Relaxed structures: R-3 CaPtF6(11-20) on Fd-3m Si(100)

2 cells of CaPtF6(11-20) on 6 of Si(100), with [1-100] along [01-3]; the film is strained by +4.7% and −3.3% in the plane and +0.5% along its normal. The learned potential PET-MAD placed the film on the substrate, for up to three pairs of terminations. DFT then relaxed up to 6 Å on each side of the interface, with the rest of the substrate held and the rest of the film rigid, and the same atoms of each slab alone.

The interface (16 Ca, 96 F, 12 H, 16 Pt and 102 Si atoms), relaxed in r2SCAN+rVV10:
242
Lattice="3.8403 7.6806 0 -7.6806 7.6806 0 0 0 57.6" pbc="T T F"
H -1.918 5.5 6.577
H 1.923 5.5 6.577
H -5.758 9.34 6.577
H -1.918 9.34 6.577
H 1.923 9.34 6.577
H -1.918 13.18 6.577
H -1.926 3.691 7.726
H -5.766 7.531 7.726
H -1.926 7.531 7.726
H 1.915 7.531 7.726
H -5.766 11.371 7.726
H -1.926 11.371 7.726
Si -1.92 2.223 7.95
Si -5.761 6.063 7.95
Si -1.92 6.063 7.95
Si 1.92 6.063 7.95
Si -5.761 9.904 7.95
Si -1.92 9.904 7.95
Si -0.001 1.896 9.241
Si -3.842 5.736 9.241
Si -0.001 5.736 9.241
Si -3.842 9.576 9.241
Si -0.001 9.576 9.241
Si -3.842 13.416 9.241
Si 0 3.818 10.598
Si -3.84 7.658 10.598
Si 0 7.658 10.598
Si -3.84 11.499 10.598
Si 0 11.499 10.598
Si -3.84 15.339 10.598
Si -1.921 3.842 11.954
Si 1.92 3.842 11.954
Si -5.761 7.683 11.954
Si -1.921 7.683 11.954
Si 1.92 7.683 11.954
Si -1.921 11.523 11.954
Si -1.92 1.92 13.308
Si -5.76 5.76 13.308
Si -1.92 5.76 13.308
Si 1.92 5.76 13.308
Si -5.76 9.601 13.308
Si -1.92 9.601 13.308
Si 0 1.92 14.666
Si -3.84 5.76 14.666
Si 0 5.76 14.666
Si -3.84 9.601 14.666
Si 0 9.601 14.666
Si -3.84 13.441 14.666
Si 0 0 16.024
Si -3.84 3.84 16.024
Si 0 3.84 16.024
Si -3.84 7.681 16.024
Si 0 7.681 16.024
Si -3.84 11.521 16.024
Si -1.92 3.84 17.382
Si 1.92 3.84 17.382
Si -5.76 7.681 17.382
Si -1.92 7.681 17.382
Si 1.92 7.681 17.382
Si -1.92 11.521 17.382
Si -1.92 1.92 18.739
Si -5.76 5.76 18.739
Si -1.92 5.76 18.739
Si 1.92 5.76 18.739
Si -5.76 9.601 18.739
Si -1.92 9.601 18.739
Si 0 1.92 20.097
Si -3.84 5.76 20.097
Si 0 5.76 20.097
Si -3.84 9.601 20.097
Si 0 9.601 20.097
Si -3.84 13.441 20.097
Si 0 0 21.455
Si -3.84 3.84 21.455
Si 0 3.84 21.455
Si -3.84 7.681 21.455
Si 0 7.681 21.455
Si -3.84 11.521 21.455
Si -1.92 3.84 22.813
Si 1.92 3.84 22.813
Si -5.76 7.681 22.813
Si -1.92 7.681 22.813
Si 1.92 7.681 22.813
Si -1.92 11.521 22.813
Si -1.92 1.92 24.17
Si -5.76 5.76 24.17
Si -1.92 5.76 24.17
Si 1.92 5.76 24.17
Si -5.76 9.601 24.17
Si -1.92 9.601 24.17
Si -0.004 5.727 25.449
Si -0.006 1.896 25.542
Si 0.003 9.619 25.518
Si -3.829 9.671 25.509
Si -3.835 5.786 25.581
Si -3.822 13.416 25.58
Si 0.004 3.853 26.832
Si -0.031 7.63 26.753
Si -7.665 7.665 26.944
Si -3.893 7.804 26.875
Si -3.787 3.825 26.955
Si -3.718 11.503 27.001
Si 1.838 7.591 28.127
Si -1.91 7.806 28.123
Si -5.749 11.362 28.163
Si -1.839 3.972 28.313
Si -5.748 7.723 28.376
Si -1.771 11.53 28.466
Si 1.718 5.619 29.373
Si -2.518 5.947 29.367
Si -4.929 5.869 29.613
Si -1.179 9.527 29.589
Si -6.452 9.624 29.604
Si 1.262 9.103 29.804
Pt -0.832 2.864 30.065
F 0.284 5.591 30.091
F 2.771 5.546 30.544
F -1.993 6.33 30.86
F -1.919 9.321 30.997
F 1.42 8.138 31.09
F -4.571 6.593 31.191
F -7.113 7.149 31.418
Pt -2.278 13.197 31.916
F -1.188 11.693 32.535
F -4.9 8.749 32.638
F -3.76 12.191 32.591
F -2.233 4.614 32.762
Ca 0.445 1.143 32.886
F 0.017 8.696 33.009
F 1.071 3.124 33.095
F 0.626 5.8 33.089
Ca -1.312 6.563 33.178
F 2.57 7.266 33.739
F -1.402 2.122 33.797
F -3.748 6.583 33.84
F -2.372 8.696 33.982
Ca 2.201 4.68 34.084
Ca -3.637 4.245 34.307
Pt -4.213 8.41 34.419
Pt 1.22 8.482 34.498
F -6.14 8.099 34.865
F -4.585 10.222 34.964
F -0.196 7.351 35.231
F -1.603 5.223 35.306
F 0.112 9.851 35.306
F -3.414 13.015 35.301
F -0.079 3.025 36.112
F -4.602 5.348 36.092
F 1.193 5.303 36.126
F 2.311 8.223 36.076
F -2.04 10.724 36.084
F -3.519 7.991 36.178
Ca 0.443 0.922 36.88
Pt -0.517 4.76 36.88
Ca -1.477 8.602 36.88
Pt -2.437 12.44 36.88
F -2.179 4.105 37.629
F -4.099 11.785 37.629
F -0.956 6.492 37.676
F -2.876 14.173 37.676
F -5.303 9.222 37.843
F 0.458 9.222 37.843
F 0.432 4.132 38.459
F -1.488 11.813 38.459
F -3.92 6.868 38.627
F 1.84 6.868 38.627
F -0.774 1.578 38.678
F -2.694 9.258 38.678
Ca -3.397 4.762 39.427
Ca 2.363 4.762 39.427
Pt -4.357 8.6 39.426
Pt 1.403 8.6 39.426
F -6.019 7.945 40.175
F -0.259 7.945 40.175
F -4.796 10.332 40.223
F 0.964 10.332 40.223
F -1.463 5.382 40.389
F -3.383 13.062 40.389
F -3.408 7.972 41.006
F 2.352 7.972 41.006
F -0.08 3.028 41.173
F -4.614 5.418 41.224
F 1.146 5.418 41.224
F -2 10.709 41.173
Ca 0.443 0.922 41.973
Pt -0.517 4.76 41.972
Ca -1.477 8.602 41.973
Pt -2.437 12.44 41.972
F -2.179 4.105 42.722
F -4.099 11.785 42.722
F -0.956 6.492 42.769
F -2.876 14.173 42.769
F -5.303 9.222 42.936
F 0.458 9.222 42.936
F 0.432 4.132 43.552
F -1.488 11.813 43.552
F -3.92 6.868 43.719
F 1.84 6.868 43.719
F -0.774 1.578 43.771
F -2.694 9.258 43.771
Ca -3.397 4.762 44.519
Ca 2.363 4.762 44.519
Pt -4.357 8.6 44.519
Pt 1.403 8.6 44.519
F -1.297 5.321 45.236
F -4.758 10.37 45.196
F 1.003 10.37 45.196
F -3.217 13.001 45.236
F -6.019 7.945 45.268
F -0.259 7.945 45.268
F -3.309 8.036 46.064
F 2.452 8.036 46.064
F 0.286 3.24 46.234
F -1.634 10.921 46.234
F -4.465 5.592 46.566
F 1.295 5.592 46.566
Pt -0.496 4.862 46.932
Pt -2.416 12.543 46.932
Ca 0.426 1.058 47.224
Ca -1.494 8.738 47.224
F -2.219 4.082 47.286
F -4.139 11.762 47.286
F -5.194 9.458 47.535
F 0.566 9.458 47.535
F -1.386 6.434 47.729
F -3.306 14.115 47.729
F 0.269 4.503 48.695
F -1.651 12.183 48.695
F -0.836 2.078 48.821
Ca -3.381 5.213 48.788
Ca 2.38 5.213 48.788
F -3.943 7.335 48.84
F 1.818 7.335 48.84
F -2.756 9.758 48.821
Pt -4.529 9.121 49.351
Pt 1.231 9.121 49.351
F -6.316 8.437 49.618
F -0.555 8.437 49.618
F -3.13 3.252 49.855
F -5.05 10.933 49.855
F -3.931 8.748 51.114
F 1.83 8.748 51.114

The strained slab of R-3 CaPtF6(11-20) alone (16 Ca, 96 F and 16 Pt atoms), relaxed in r2SCAN+rVV10:
128
Lattice="3.8403 7.6806 0 -7.6806 7.6806 0 0 0 34.56" pbc="T T F"
F -0.763 4.763 6.918
F -2.685 12.444 6.919
F 0.41 2.565 8.151
F -1.51 10.245 8.151
F -4.115 5.08 8.403
F 1.646 5.08 8.403
Pt -0.134 4.367 8.665
Pt -2.054 12.048 8.665
F -1.898 3.698 9.168
F -0.748 6.146 9.194
Ca -7.054 8.261 9.153
Ca -1.294 8.261 9.153
F -3.818 11.378 9.168
F -2.669 13.826 9.195
F -4.945 8.972 9.303
F 0.816 8.973 9.303
F -3.283 7.062 10.259
F 2.477 7.062 10.259
F 0.557 3.997 10.465
F -1.363 11.677 10.464
F -0.518 1.709 10.677
Ca -3.16 4.758 10.724
F -2.438 9.39 10.677
Ca -5.08 12.439 10.724
Pt -4.164 8.634 11.054
Pt 1.597 8.634 11.054
F -5.953 7.925 11.443
F -0.193 7.926 11.443
F -4.928 10.267 11.744
F 0.833 10.267 11.744
F -1.355 5.476 11.919
F -3.275 13.157 11.919
F -4.394 5.515 12.656
F 1.367 5.515 12.656
F -3.356 8.192 12.747
F 2.405 8.192 12.747
F 0.063 3.153 12.8
F -1.857 10.833 12.8
Pt -0.31 4.927 13.467
Ca -7.031 8.77 13.468
Ca -1.271 8.77 13.468
Pt -2.23 12.608 13.467
F -1.973 4.272 14.217
F -3.893 11.953 14.217
F -6.51 6.66 14.264
F -0.75 6.66 14.264
F -5.096 9.39 14.43
F 0.664 9.39 14.43
F 0.638 4.3 15.047
F -1.282 11.98 15.047
F -3.713 7.036 15.214
F 2.047 7.036 15.214
F -0.567 1.745 15.266
F -2.488 9.426 15.266
Ca -3.191 4.93 16.014
Pt -4.151 8.768 16.014
Pt 1.61 8.768 16.014
Ca -5.111 12.611 16.014
F -2.67 2.82 16.81
F -5.813 8.113 16.763
F -0.053 8.113 16.763
F -4.59 10.5 16.81
F -1.256 5.549 16.977
F -3.176 13.23 16.977
F -3.202 8.14 17.593
F 2.558 8.14 17.593
F 0.127 3.196 17.76
F -4.408 5.585 17.812
F 1.353 5.585 17.812
F -1.793 10.876 17.76
Pt -0.31 4.927 18.56
Ca -7.031 8.77 18.56
Ca -1.271 8.77 18.56
Pt -2.23 12.608 18.56
F -1.973 4.272 19.309
F -3.893 11.953 19.309
F -6.51 6.66 19.356
F -0.75 6.66 19.356
F -5.096 9.39 19.523
F 0.664 9.39 19.523
F 0.638 4.3 20.139
F -1.282 11.98 20.139
F -3.713 7.036 20.306
F 2.047 7.036 20.306
F -0.567 1.745 20.358
F -2.488 9.426 20.358
Ca -3.191 4.93 21.107
Pt -4.151 8.768 21.106
Pt 1.61 8.768 21.106
Ca -5.111 12.611 21.107
F -2.631 2.857 21.783
F -1.09 5.488 21.824
F -4.551 10.537 21.783
F -3.011 13.169 21.824
F -5.813 8.113 21.855
F -0.053 8.113 21.855
F -3.102 8.203 22.651
F 2.658 8.203 22.651
F 0.493 3.408 22.822
F -1.428 11.088 22.822
F -4.259 5.759 23.153
F 1.502 5.759 23.153
Pt -0.29 5.03 23.519
Pt -2.21 12.71 23.519
Ca -7.048 8.906 23.811
Ca -1.288 8.906 23.811
F -2.012 4.249 23.873
F -3.933 11.93 23.873
F -4.988 9.626 24.123
F 0.773 9.626 24.123
F -1.179 6.602 24.316
F -3.099 14.282 24.316
F 0.475 4.67 25.282
F -1.445 12.351 25.282
F -0.63 2.245 25.408
Ca -3.174 5.381 25.376
Ca 2.586 5.381 25.376
F -3.736 7.503 25.427
F 2.024 7.503 25.427
F -2.55 9.926 25.408
Pt -4.323 9.288 25.939
Pt 1.438 9.288 25.939
F -6.109 8.604 26.206
F -0.349 8.604 26.206
F -2.924 3.42 26.442
F -4.844 11.101 26.442
F -3.724 8.915 27.701
F 2.036 8.915 27.701
